Relaxed structures from a DFT study of the etch step (*N)2(*NH)Si(NH2) + HF(g) + NH3(g) → (*N)2(*NH)SiF + NH3(g) + NH3(g) (HF replacing NH2, with NH3 as the proton's relay) on amorphous Si3N4 with 4.3 NH2 and 4.3 NH per nm²

They can include metastable forms, forms that only their symmetry keeps from distorting, and reference structures, such as a clean host or a free molecule. Many lattices were held, and may come from another functional. Learned potentials proposed many of the starting structures, and made any amorphous part.

A slab (1 F, 32 H, 47 N and 31 Si atoms), relaxed in r2SCAN+rVV10 with the first 39 atoms held:
111
Lattice="10.7284 0 0 0.5929 10.8538 0 0 0 25" pbc="T T F"
H 2.188 4.547 6
H 5.754 2.33 6.18
H 10.494 4.261 6.169
H 3.997 7.335 6.398
H 6.981 8.052 6.418
H 3.483 2.948 6.589
H 6.258 10.457 6.727
H 5.228 4.859 6.786
Si 1.007 4.577 6.898
H 1.956 8.568 7.009
H 10.335 1.802 7.179
N 3.734 6.919 7.282
Si 5.192 1.868 7.478
N 3.711 2.662 7.536
N 8.811 6.255 7.483
H 2.967 10.382 7.474
N 5.474 0.144 7.553
H 8.732 0.884 7.606
H 11.187 8.916 7.608
N 0.959 6.191 7.706
Si 7.428 7.49 7.714
N 8.138 0.096 7.828
Si 4.791 5.75 7.882
Si 2.231 7.385 7.867
N 10.335 8.554 8.019
N 1.193 3.546 8.275
Si 10.277 6.88 8.401
N 3.258 10.443 8.433
Si 10.619 2.415 8.501
N 6.178 6.616 8.522
Si 6.697 0.455 8.707
N 6.376 2.136 8.839
Si 2.889 3.427 8.774
Si 9.291 9.658 8.783
Si 8.696 4.95 8.914
N 7.897 8.588 8.904
N 9.094 3.269 8.985
N 3.942 4.813 9.137
N 2.371 7.853 9.543
Si 2.259 0.798 9.612
N 0.538 1.143 9.564
Si 3.473 9.262 9.638
Si 7.495 3.03 9.844
N 9.791 5.978 9.785
N 7.278 4.749 9.903
N 3.081 2.262 9.997
N 4.975 8.642 9.988
Si 6.624 8.931 10.008
Si 6.405 6.203 10.218
N 7.099 10.534 10.34
N 9.648 10.521 10.301
Si 3.917 5.079 10.825
N 3.399 10.565 10.811
Si 10.525 0.263 10.895
Si 1.999 7.07 11.117
N 6.936 7.642 11.146
N 4.994 6.274 11.228
N 2.305 5.338 11.296
Si 10.044 5.756 11.441
N 7.787 2.448 11.458
Si 8.431 10.304 11.486
Si 3.644 2.443 11.627
N 4.642 3.779 11.614
Si 4.783 7.948 11.627
N 0.956 9.673 11.608
N 10.515 4.115 11.783
N 0.408 7.042 11.759
N 3.078 8.02 12.141
N 4.715 1.251 12.251
N 10.463 1.348 12.271
Si 9.431 2.776 12.26
N 8.959 8.822 12.308
Si 4.325 10.701 12.277
Si 1.429 4.245 12.387
Si 10.634 8.556 12.408
H 5.015 4.067 12.513
N 8.752 6.044 12.526
Si 6.432 1.75 12.55
N 2.206 2.692 12.571
Si 7.891 7.495 12.569
N 5.222 9.287 12.696
Si 2.129 9.35 12.842
H 6.188 9.577 12.833
N 7.283 0.29 12.862
H 8.469 5.256 13.102
Si 1.259 1.399 13.24
N 2.902 10.822 13.326
H 8.145 10.817 13.778
N 6.278 2.759 13.909
N 9.043 3.283 13.876
N 0.841 8.795 13.872
N 1.329 4.808 14.022
N 7.012 7.466 14.028
H 6.98 3.47 14.063
H 0.968 5.749 14.131
H 6.159 7.97 14.209
H 5.379 3.046 14.279
H 9.838 3.756 14.298
H 8.676 2.596 14.523
H 2.214 4.723 14.527
H 0.946 8.114 14.611
H 7.184 6.733 14.698
N 0.918 1.772 14.894
H 0.762 2.761 15.069
F 3.972 4.024 15.189
H 0.19 1.216 15.328
H 4.257 1.102 15.376
H 3.844 3.022 15.563
H 2.686 1.506 15.704
N 3.671 1.72 15.931
H 3.849 1.533 16.91

A slab (1 F, 32 H, 47 N and 31 Si atoms), relaxed in r2SCAN+rVV10 with the first 39 atoms held:
111
Lattice="10.7284 0 0 0.5929 10.8538 0 0 0 25" pbc="T T F"
H 2.188 4.547 6
H 5.754 2.33 6.18
H 10.494 4.261 6.169
H 3.997 7.335 6.398
H 6.981 8.052 6.418
H 3.483 2.948 6.589
H 6.258 10.457 6.727
H 5.228 4.859 6.786
Si 1.007 4.577 6.898
H 1.956 8.568 7.009
H 10.335 1.802 7.179
N 3.734 6.919 7.282
Si 5.192 1.868 7.478
N 3.711 2.662 7.536
N 8.811 6.255 7.483
H 2.967 10.382 7.474
N 5.474 0.144 7.553
H 8.732 0.884 7.606
H 11.187 8.916 7.608
N 0.959 6.191 7.706
Si 7.428 7.49 7.714
N 8.138 0.096 7.828
Si 4.791 5.75 7.882
Si 2.231 7.385 7.867
N 10.335 8.554 8.019
N 1.193 3.546 8.275
Si 10.277 6.88 8.401
N 3.258 10.443 8.433
Si 10.619 2.415 8.501
N 6.178 6.616 8.522
Si 6.697 0.455 8.707
N 6.376 2.136 8.839
Si 2.889 3.427 8.774
Si 9.291 9.658 8.783
Si 8.696 4.95 8.914
N 7.897 8.588 8.904
N 9.094 3.269 8.985
N 3.942 4.813 9.137
N 2.371 7.853 9.543
Si 2.262 0.804 9.61
N 0.541 1.148 9.569
Si 3.466 9.262 9.639
Si 7.49 3.038 9.844
N 9.803 5.963 9.781
N 7.28 4.755 9.907
N 3.088 2.269 9.999
N 4.972 8.657 9.985
Si 6.618 8.933 10.006
Si 6.403 6.212 10.219
N 7.111 10.534 10.338
N 9.662 10.52 10.299
Si 3.924 5.073 10.824
N 3.382 10.568 10.811
Si 10.54 0.258 10.903
Si 1.998 7.06 11.12
N 4.981 6.287 11.198
N 6.92 7.655 11.159
N 2.307 5.326 11.294
Si 10.02 5.743 11.446
N 7.758 2.474 11.481
Si 8.448 10.26 11.472
Si 3.661 2.466 11.626
N 4.665 3.795 11.644
Si 4.798 7.95 11.629
N 0.967 9.666 11.615
N 10.493 4.102 11.807
N 0.4 7.022 11.769
N 3.083 8.013 12.14
N 4.725 1.248 12.197
N 10.478 1.337 12.286
Si 9.431 2.747 12.306
N 8.988 8.803 12.298
Si 4.326 10.703 12.258
Si 1.417 4.244 12.382
Si 10.655 8.542 12.416
Si 6.436 1.672 12.482
H 5.078 4.188 12.502
N 8.709 6.024 12.505
N 2.216 2.701 12.565
Si 7.899 7.513 12.59
N 5.217 9.301 12.686
N 7.251 0.212 12.844
H 8.101 5.263 12.803
Si 2.144 9.343 12.847
H 6.182 9.588 12.831
Si 1.279 1.407 13.255
N 2.916 10.825 13.335
H 7.727 0.069 13.725
F 6.169 4.921 13.752
N 0.861 8.783 13.877
N 6.316 2.519 14.038
N 9.021 2.963 13.979
H 6.169 3.655 13.963
N 1.325 4.837 14.011
N 7.118 7.53 14.1
H 0.669 5.597 14.15
H 8.886 3.932 14.256
H 6.706 6.616 14.305
H 6.451 8.252 14.327
H 7.276 2.485 14.431
H 2.218 5.11 14.411
H 9.778 2.575 14.552
H 0.963 8.087 14.603
H 5.621 2.049 14.651
N 0.864 1.818 14.873
H 3.621 0.604 15.094
H 1.164 2.735 15.186
H 0.949 1.109 15.585
N 4.38 0.937 15.692
H 4.802 0.112 16.106
H 3.947 1.453 16.452

A slab (1 F, 32 H, 47 N and 31 Si atoms), relaxed in r2SCAN+rVV10 with the first 39 atoms held:
111
Lattice="10.7284 0 0 0.5929 10.8538 0 0 0 25" pbc="T T F"
H 2.188 4.547 6
H 5.754 2.33 6.18
H 10.494 4.261 6.169
H 3.997 7.335 6.398
H 6.981 8.052 6.418
H 3.483 2.948 6.589
H 6.258 10.457 6.727
H 5.228 4.859 6.786
Si 1.007 4.577 6.898
H 1.956 8.568 7.009
H 10.335 1.802 7.179
N 3.734 6.919 7.282
Si 5.192 1.868 7.478
N 3.711 2.662 7.536
N 8.811 6.255 7.483
H 2.967 10.382 7.474
N 5.474 0.144 7.553
H 8.732 0.884 7.606
H 11.187 8.916 7.608
N 0.959 6.191 7.706
Si 7.428 7.49 7.714
N 8.138 0.096 7.828
Si 4.791 5.75 7.882
Si 2.231 7.385 7.867
N 10.335 8.554 8.019
N 1.193 3.546 8.275
Si 10.277 6.88 8.401
N 3.258 10.443 8.433
Si 10.619 2.415 8.501
N 6.178 6.616 8.522
Si 6.697 0.455 8.707
N 6.376 2.136 8.839
Si 2.889 3.427 8.774
Si 9.291 9.658 8.783
Si 8.696 4.95 8.914
N 7.897 8.588 8.904
N 9.094 3.269 8.985
N 3.942 4.813 9.137
N 2.371 7.853 9.543
Si 2.262 0.804 9.61
N 0.541 1.148 9.57
Si 3.466 9.262 9.639
Si 7.49 3.038 9.844
N 9.803 5.963 9.782
N 7.28 4.755 9.907
N 3.088 2.269 9.999
N 4.972 8.656 9.985
Si 6.618 8.932 10.005
Si 6.403 6.211 10.219
N 7.111 10.534 10.338
N 9.662 10.519 10.299
Si 3.924 5.073 10.824
N 3.381 10.568 10.811
Si 10.539 0.258 10.903
Si 1.998 7.059 11.12
N 4.981 6.286 11.199
N 6.92 7.654 11.159
N 2.306 5.325 11.292
Si 10.021 5.743 11.446
N 7.759 2.474 11.482
Si 8.447 10.26 11.472
Si 3.66 2.465 11.626
N 4.664 3.794 11.645
Si 4.797 7.95 11.629
N 0.966 9.665 11.616
N 10.494 4.102 11.809
N 0.4 7.021 11.769
N 3.083 8.012 12.14
N 4.725 1.247 12.199
N 10.477 1.336 12.287
Si 9.432 2.746 12.308
N 8.987 8.802 12.299
Si 4.324 10.703 12.259
Si 1.419 4.243 12.382
Si 10.655 8.541 12.416
Si 6.435 1.673 12.484
H 5.071 4.188 12.506
N 8.708 6.023 12.505
N 2.215 2.698 12.562
Si 7.898 7.512 12.59
N 5.217 9.3 12.688
N 7.25 0.212 12.844
H 8.105 5.26 12.805
Si 2.143 9.34 12.848
H 6.182 9.59 12.826
Si 1.278 1.405 13.256
N 2.914 10.822 13.335
H 7.727 0.069 13.724
F 6.14 4.919 13.768
N 0.859 8.781 13.878
N 6.321 2.52 14.039
N 9.027 2.963 13.982
H 6.157 3.658 13.972
N 1.339 4.839 14.01
H 0.701 5.615 14.147
N 7.114 7.528 14.098
H 8.91 3.934 14.26
H 6.702 6.614 14.304
H 6.442 8.248 14.319
H 7.288 2.497 14.42
H 2.239 5.097 14.403
H 9.779 2.563 14.554
H 0.961 8.088 14.606
H 5.645 2.032 14.658
N 0.863 1.817 14.874
H 3.665 0.56 15.089
H 1.173 2.732 15.185
H 0.962 1.107 15.584
N 4.469 0.811 15.667
H 5.517 10.79 15.91
H 4.1 1.194 16.532

A slab (1 F, 32 H, 47 N and 31 Si atoms), relaxed in r2SCAN+rVV10 with the first 39 atoms held:
111
Lattice="10.7284 0 0 0.5929 10.8538 0 0 0 25" pbc="T T F"
H 2.188 4.547 6
H 5.754 2.33 6.18
H 10.494 4.261 6.169
H 3.997 7.335 6.398
H 6.981 8.052 6.418
H 3.483 2.948 6.589
H 6.258 10.457 6.727
H 5.228 4.859 6.786
Si 1.007 4.577 6.898
H 1.956 8.568 7.009
H 10.335 1.802 7.179
N 3.734 6.919 7.282
Si 5.192 1.868 7.478
N 3.711 2.662 7.536
N 8.811 6.255 7.483
H 2.967 10.382 7.474
N 5.474 0.144 7.553
H 8.732 0.884 7.606
H 11.187 8.916 7.608
N 0.959 6.191 7.706
Si 7.428 7.49 7.714
N 8.138 0.096 7.828
Si 4.791 5.75 7.882
Si 2.231 7.385 7.867
N 10.335 8.554 8.019
N 1.193 3.546 8.275
Si 10.277 6.88 8.401
N 3.258 10.443 8.433
Si 10.619 2.415 8.501
N 6.178 6.616 8.522
Si 6.697 0.455 8.707
N 6.376 2.136 8.839
Si 2.889 3.427 8.774
Si 9.291 9.658 8.783
Si 8.696 4.95 8.914
N 7.897 8.588 8.904
N 9.094 3.269 8.985
N 3.942 4.813 9.137
N 2.371 7.853 9.543
Si 2.266 0.805 9.613
N 0.547 1.145 9.562
Si 3.471 9.269 9.642
N 9.805 5.962 9.786
Si 7.503 3.013 9.871
N 7.284 4.748 9.924
N 3.09 2.26 9.996
N 4.972 8.647 9.98
Si 6.622 8.935 10
Si 6.395 6.196 10.215
N 7.096 10.534 10.333
N 9.663 10.524 10.291
Si 3.887 5.098 10.811
N 3.421 10.583 10.823
Si 10.54 0.268 10.893
Si 1.98 7.075 11.117
N 6.915 7.646 11.147
N 4.981 6.28 11.226
N 2.275 5.343 11.285
Si 10.036 5.739 11.449
N 7.827 2.41 11.462
Si 8.433 10.337 11.459
Si 3.663 2.451 11.625
N 4.604 3.805 11.576
Si 4.785 7.957 11.613
N 0.973 9.667 11.587
N 10.481 4.098 11.848
N 0.386 7.043 11.765
N 3.079 8.016 12.142
N 4.739 1.295 12.325
N 10.507 1.329 12.282
Si 9.403 2.701 12.296
N 8.963 8.833 12.286
Si 4.351 10.731 12.294
H 5.096 4.08 12.411
Si 1.411 4.238 12.383
Si 10.636 8.569 12.394
N 8.739 6.048 12.539
Si 7.896 7.521 12.547
N 2.216 2.703 12.565
N 5.227 9.294 12.697
Si 6.456 1.764 12.801
H 8.163 5.245 12.767
Si 2.137 9.353 12.827
H 6.197 9.573 12.831
N 7.331 0.276 12.866
Si 1.282 1.408 13.257
F 6.374 3.341 13.334
N 2.916 10.816 13.347
H 8.254 10.73 13.731
N 0.846 8.802 13.86
N 8.92 2.796 13.968
N 1.345 4.859 14.012
N 7.023 7.504 14.024
H 0.664 5.601 14.136
H 6.102 7.903 14.118
H 8.573 3.694 14.282
H 2.235 5.193 14.368
H 9.706 2.517 14.562
H 0.949 8.089 14.569
H 7.182 6.731 14.652
N 6.133 1.496 14.771
N 0.863 1.832 14.875
H 5.657 0.63 15.092
H 5.574 2.271 15.113
H 7.056 1.588 15.194
H 1.159 2.759 15.162
H 4.103 10.433 15.186
H 1.002 1.139 15.595
H 5.214 9.309 15.581
N 4.918 10.258 15.779
H 4.617 10.287 16.747

A slab (1 F, 32 H, 47 N and 31 Si atoms), relaxed in r2SCAN+rVV10 with the first 39 atoms held:
111
Lattice="10.7284 0 0 0.5929 10.8538 0 0 0 25" pbc="T T F"
H 2.188 4.547 6
H 5.754 2.33 6.18
H 10.494 4.261 6.169
H 3.997 7.335 6.398
H 6.981 8.052 6.418
H 3.483 2.948 6.589
H 6.258 10.457 6.727
H 5.228 4.859 6.786
Si 1.007 4.577 6.898
H 1.956 8.568 7.009
H 10.335 1.802 7.179
N 3.734 6.919 7.282
Si 5.192 1.868 7.478
N 3.711 2.662 7.536
N 8.811 6.255 7.483
H 2.967 10.382 7.474
N 5.474 0.144 7.553
H 8.732 0.884 7.606
H 11.187 8.916 7.608
N 0.959 6.191 7.706
Si 7.428 7.49 7.714
N 8.138 0.096 7.828
Si 4.791 5.75 7.882
Si 2.231 7.385 7.867
N 10.335 8.554 8.019
N 1.193 3.546 8.275
Si 10.277 6.88 8.401
N 3.258 10.443 8.433
Si 10.619 2.415 8.501
N 6.178 6.616 8.522
Si 6.697 0.455 8.707
N 6.376 2.136 8.839
Si 2.889 3.427 8.774
Si 9.291 9.658 8.783
Si 8.696 4.95 8.914
N 7.897 8.588 8.904
N 9.094 3.269 8.985
N 3.942 4.813 9.137
N 2.371 7.853 9.543
Si 2.267 0.805 9.612
N 0.549 1.148 9.562
Si 3.471 9.268 9.643
N 9.805 5.961 9.786
Si 7.501 3.015 9.873
N 7.283 4.75 9.923
N 3.091 2.261 9.996
N 4.973 8.649 9.984
Si 6.621 8.935 10
Si 6.394 6.196 10.216
N 7.098 10.534 10.332
N 9.666 10.529 10.287
Si 3.891 5.095 10.812
N 3.418 10.583 10.822
Si 10.542 0.271 10.892
Si 1.986 7.073 11.116
N 4.979 6.281 11.22
N 6.91 7.649 11.153
N 2.279 5.34 11.287
Si 10.038 5.739 11.449
N 7.82 2.414 11.465
Si 8.438 10.335 11.453
Si 3.664 2.452 11.625
N 4.612 3.803 11.579
Si 4.79 7.956 11.622
N 0.975 9.67 11.585
N 0.392 7.042 11.759
N 10.48 4.098 11.852
N 3.081 8.017 12.143
N 4.735 1.29 12.32
N 10.503 1.332 12.283
Si 9.396 2.703 12.298
N 8.973 8.834 12.274
Si 4.346 10.729 12.292
H 5.091 4.082 12.42
Si 1.412 4.24 12.386
Si 10.642 8.566 12.386
N 8.747 6.059 12.541
Si 7.901 7.527 12.544
N 2.218 2.705 12.565
N 5.228 9.3 12.696
Si 6.444 1.748 12.796
H 8.188 5.263 12.826
Si 2.136 9.354 12.826
H 6.199 9.593 12.802
N 7.322 0.262 12.862
Si 1.278 1.412 13.255
N 2.911 10.819 13.346
F 6.353 3.3 13.37
H 8.309 10.766 13.722
N 0.845 8.798 13.858
N 8.908 2.786 13.968
N 1.344 4.862 14.013
N 6.994 7.462 13.996
H 0.652 5.593 14.139
H 6.274 8.131 14.219
H 8.5 3.657 14.283
H 2.23 5.208 14.368
H 9.698 2.541 14.57
H 0.959 8.072 14.553
N 6.096 1.424 14.782
H 7.469 7.113 14.816
N 0.86 1.844 14.871
H 5.646 0.54 15.072
H 5.512 2.176 15.134
H 7.008 1.525 15.228
H 1.166 2.766 15.161
H 4.015 10.5 15.199
H 0.973 1.149 15.594
H 4.865 9.185 15.588
N 4.785 10.176 15.792
H 4.483 10.252 16.759

A slab (1 F, 32 H, 47 N and 31 Si atoms), relaxed in r2SCAN+rVV10 with the first 39 atoms held:
111
Lattice="10.7284 0 0 0.5929 10.8538 0 0 0 25" pbc="T T F"
H 2.188 4.547 6
H 5.754 2.33 6.18
H 10.494 4.261 6.169
H 3.997 7.335 6.398
H 6.981 8.052 6.418
H 3.483 2.948 6.589
H 6.258 10.457 6.727
H 5.228 4.859 6.786
Si 1.007 4.577 6.898
H 1.956 8.568 7.009
H 10.335 1.802 7.179
N 3.734 6.919 7.282
Si 5.192 1.868 7.478
N 3.711 2.662 7.536
N 8.811 6.255 7.483
H 2.967 10.382 7.474
N 5.474 0.144 7.553
H 8.732 0.884 7.606
H 11.187 8.916 7.608
N 0.959 6.191 7.706
Si 7.428 7.49 7.714
N 8.138 0.096 7.828
Si 4.791 5.75 7.882
Si 2.231 7.385 7.867
N 10.335 8.554 8.019
N 1.193 3.546 8.275
Si 10.277 6.88 8.401
N 3.258 10.443 8.433
Si 10.619 2.415 8.501
N 6.178 6.616 8.522
Si 6.697 0.455 8.707
N 6.376 2.136 8.839
Si 2.889 3.427 8.774
Si 9.291 9.658 8.783
Si 8.696 4.95 8.914
N 7.897 8.588 8.904
N 9.094 3.269 8.985
N 3.942 4.813 9.137
N 2.371 7.853 9.543
Si 2.255 0.797 9.614
N 0.536 1.146 9.569
Si 3.474 9.26 9.638
Si 7.49 3.036 9.824
N 9.8 5.961 9.783
N 7.272 4.749 9.89
N 3.079 2.265 9.999
N 4.975 8.64 9.991
Si 6.625 8.933 10.012
Si 6.41 6.205 10.219
N 7.104 10.537 10.34
N 9.648 10.522 10.305
Si 3.921 5.079 10.825
N 3.39 10.561 10.811
Si 10.517 0.275 10.904
Si 1.992 7.075 11.109
N 6.936 7.645 11.15
N 5 6.269 11.231
N 2.306 5.345 11.287
N 7.75 2.445 11.436
Si 10.047 5.748 11.447
Si 8.439 10.305 11.499
Si 3.631 2.443 11.631
N 4.637 3.78 11.645
Si 4.791 7.943 11.633
N 0.952 9.69 11.625
N 0.397 7.057 11.73
N 10.529 4.107 11.816
N 3.075 8.012 12.143
N 4.717 1.243 12.207
N 10.438 1.364 12.275
Si 9.402 2.793 12.283
N 8.955 8.826 12.321
Si 4.32 10.7 12.271
Si 6.428 1.696 12.441
Si 1.45 4.266 12.398
Si 10.634 8.557 12.411
N 8.711 6.01 12.476
N 2.2 2.685 12.577
H 4.968 4.082 12.556
Si 7.905 7.484 12.565
N 5.205 9.287 12.689
Si 2.127 9.35 12.849
N 7.331 0.329 12.873
H 6.148 9.529 12.965
H 8.553 5.257 13.148
Si 1.228 1.404 13.23
N 2.901 10.835 13.33
F 6.259 2.652 13.735
N 8.92 3.324 13.847
H 7.841 10.706 13.77
N 1.48 5.038 13.941
N 0.85 8.764 13.875
H 2.061 5.86 14.029
N 7.016 7.448 14.032
H 8.17 2.867 14.345
H 9.706 3.507 14.462
H 0.953 8.015 14.547
H 6.795 8.305 14.525
H 7.325 6.747 14.693
N 0.722 1.853 14.819
H 1.56 4.44 14.752
H 4.402 8.359 14.812
H 10.598 1.397 15.124
H 3.451 9.525 15.419
H 5.809 0.584 15.482
H 1.431 1.721 15.53
N 6.7 10.472 15.594
N 4.115 8.801 15.683
H 5.856 9.938 15.832
H 3.619 8.113 16.238
H 7.303 10.454 16.411

A slab (1 F, 32 H, 47 N and 31 Si atoms), relaxed in r2SCAN+rVV10 with the first 39 atoms held:
111
Lattice="10.7284 0 0 0.5929 10.8538 0 0 0 25" pbc="T T F"
H 2.188 4.547 6
H 5.754 2.33 6.18
H 10.494 4.261 6.169
H 3.997 7.335 6.398
H 6.981 8.052 6.418
H 3.483 2.948 6.589
H 6.258 10.457 6.727
H 5.228 4.859 6.786
Si 1.007 4.577 6.898
H 1.956 8.568 7.009
H 10.335 1.802 7.179
N 3.734 6.919 7.282
Si 5.192 1.868 7.478
N 3.711 2.662 7.536
N 8.811 6.255 7.483
H 2.967 10.382 7.474
N 5.474 0.144 7.553
H 8.732 0.884 7.606
H 11.187 8.916 7.608
N 0.959 6.191 7.706
Si 7.428 7.49 7.714
N 8.138 0.096 7.828
Si 4.791 5.75 7.882
Si 2.231 7.385 7.867
N 10.335 8.554 8.019
N 1.193 3.546 8.275
Si 10.277 6.88 8.401
N 3.258 10.443 8.433
Si 10.619 2.415 8.501
N 6.178 6.616 8.522
Si 6.697 0.455 8.707
N 6.376 2.136 8.839
Si 2.889 3.427 8.774
Si 9.291 9.658 8.783
Si 8.696 4.95 8.914
N 7.897 8.588 8.904
N 9.094 3.269 8.985
N 3.942 4.813 9.137
N 2.371 7.853 9.543
Si 2.265 0.797 9.617
N 0.543 1.139 9.56
Si 3.485 9.261 9.628
Si 7.499 3.027 9.839
N 9.796 5.97 9.783
N 7.276 4.741 9.897
N 3.083 2.263 10.001
N 4.979 8.625 9.995
Si 6.637 8.918 10.038
Si 6.422 6.199 10.215
N 7.099 10.532 10.344
N 9.645 10.521 10.313
Si 3.918 5.093 10.823
N 3.43 10.56 10.808
Si 10.527 0.268 10.894
Si 1.965 7.063 11.104
N 7.027 7.592 11.102
N 5.009 6.282 11.246
N 2.298 5.339 11.287
Si 10.032 5.749 11.439
N 7.8 2.448 11.452
Si 8.424 10.343 11.508
Si 3.655 2.452 11.628
N 4.646 3.792 11.605
Si 4.702 7.943 11.612
N 0.964 9.681 11.606
N 10.516 4.115 11.789
N 11.109 7.053 11.753
N 3.035 7.992 12.14
N 4.734 1.273 12.263
N 10.492 1.355 12.266
Si 9.441 2.768 12.264
Si 4.376 10.704 12.264
Si 1.43 4.248 12.386
Si 10.636 8.575 12.416
N 8.958 8.863 12.368
H 5.031 4.081 12.498
N 8.74 6.038 12.523
Si 7.916 7.514 12.544
Si 6.453 1.781 12.564
N 2.222 2.704 12.58
N 5.257 9.277 12.588
Si 2.141 9.36 12.833
N 7.39 0.391 12.898
Si 1.285 1.397 13.235
H 8.525 5.302 13.188
N 2.936 10.821 13.316
H 5.79 9.12 13.439
H 7.884 10.683 13.732
N 6.27 2.804 13.913
N 9.058 3.25 13.89
N 0.857 8.805 13.873
N 1.319 4.822 14.018
N 7.023 7.641 14.03
H 7.023 3.449 14.116
H 0.922 5.751 14.111
H 5.379 3.173 14.22
H 6.346 6.91 14.226
H 9.843 3.744 14.307
H 8.745 2.521 14.521
H 2.215 4.792 14.511
H 0.979 8.109 14.596
H 7.614 7.75 14.847
N 0.957 1.757 14.897
H 0.714 2.728 15.069
F 4.03 4.29 15.129
H 0.288 1.141 15.345
H 4.332 1.414 15.317
H 3.876 3.282 15.514
H 2.735 1.729 15.644
N 3.71 1.994 15.872
H 3.896 1.809 16.851

A slab (1 F, 32 H, 47 N and 31 Si atoms), relaxed in r2SCAN+rVV10 with the first 39 atoms held:
111
Lattice="10.7284 0 0 0.5929 10.8538 0 0 0 25" pbc="T T F"
H 2.188 4.547 6
H 5.754 2.33 6.18
H 10.494 4.261 6.169
H 3.997 7.335 6.398
H 6.981 8.052 6.418
H 3.483 2.948 6.589
H 6.258 10.457 6.727
H 5.228 4.859 6.786
Si 1.007 4.577 6.898
H 1.956 8.568 7.009
H 10.335 1.802 7.179
N 3.734 6.919 7.282
Si 5.192 1.868 7.478
N 3.711 2.662 7.536
N 8.811 6.255 7.483
H 2.967 10.382 7.474
N 5.474 0.144 7.553
H 8.732 0.884 7.606
H 11.187 8.916 7.608
N 0.959 6.191 7.706
Si 7.428 7.49 7.714
N 8.138 0.096 7.828
Si 4.791 5.75 7.882
Si 2.231 7.385 7.867
N 10.335 8.554 8.019
N 1.193 3.546 8.275
Si 10.277 6.88 8.401
N 3.258 10.443 8.433
Si 10.619 2.415 8.501
N 6.178 6.616 8.522
Si 6.697 0.455 8.707
N 6.376 2.136 8.839
Si 2.889 3.427 8.774
Si 9.291 9.658 8.783
Si 8.696 4.95 8.914
N 7.897 8.588 8.904
N 9.094 3.269 8.985
N 3.942 4.813 9.137
N 2.371 7.853 9.543
Si 2.259 0.798 9.612
N 0.538 1.143 9.564
Si 3.473 9.262 9.638
Si 7.494 3.03 9.845
N 9.791 5.978 9.785
N 7.278 4.749 9.904
N 3.081 2.263 9.998
N 4.975 8.641 9.988
Si 6.624 8.931 10.008
Si 6.405 6.202 10.218
N 7.1 10.535 10.339
N 9.649 10.521 10.301
Si 3.918 5.078 10.825
N 3.399 10.565 10.811
Si 10.526 0.263 10.895
Si 2.001 7.069 11.116
N 6.935 7.642 11.148
N 4.994 6.273 11.227
N 2.306 5.336 11.295
Si 10.046 5.756 11.44
N 7.786 2.448 11.459
Si 8.432 10.304 11.486
Si 3.643 2.442 11.628
N 4.642 3.778 11.616
Si 4.784 7.947 11.628
N 0.958 9.673 11.606
N 10.515 4.114 11.781
N 0.41 7.042 11.757
N 3.078 8.019 12.14
N 4.714 1.25 12.251
N 10.462 1.347 12.271
Si 9.431 2.776 12.26
N 8.962 8.822 12.305
Si 4.325 10.7 12.277
Si 1.428 4.244 12.386
Si 10.636 8.556 12.404
Si 6.43 1.75 12.549
H 5.012 4.066 12.516
N 8.757 6.047 12.528
N 2.205 2.691 12.572
Si 7.892 7.496 12.566
N 5.222 9.286 12.696
Si 2.13 9.349 12.842
H 6.187 9.576 12.837
N 7.278 0.287 12.86
H 8.459 5.258 13.093
Si 1.257 1.398 13.24
N 2.902 10.821 13.326
H 8.144 10.819 13.777
N 6.276 2.756 13.911
N 9.042 3.285 13.874
N 0.84 8.793 13.87
N 1.327 4.807 14.021
N 6.999 7.452 14.014
H 6.969 3.476 14.062
H 0.968 5.749 14.132
H 6.166 7.979 14.221
H 5.376 3.031 14.286
H 9.835 3.76 14.298
H 8.667 2.603 14.522
H 2.21 4.718 14.529
H 0.943 8.112 14.609
H 7.28 6.84 14.763
N 0.913 1.773 14.893
H 0.766 2.764 15.066
F 3.952 4.005 15.203
H 0.175 1.227 15.322
H 4.234 1.077 15.353
H 3.83 3.004 15.567
H 2.673 1.484 15.708
N 3.662 1.691 15.925
H 3.854 1.489 16.899
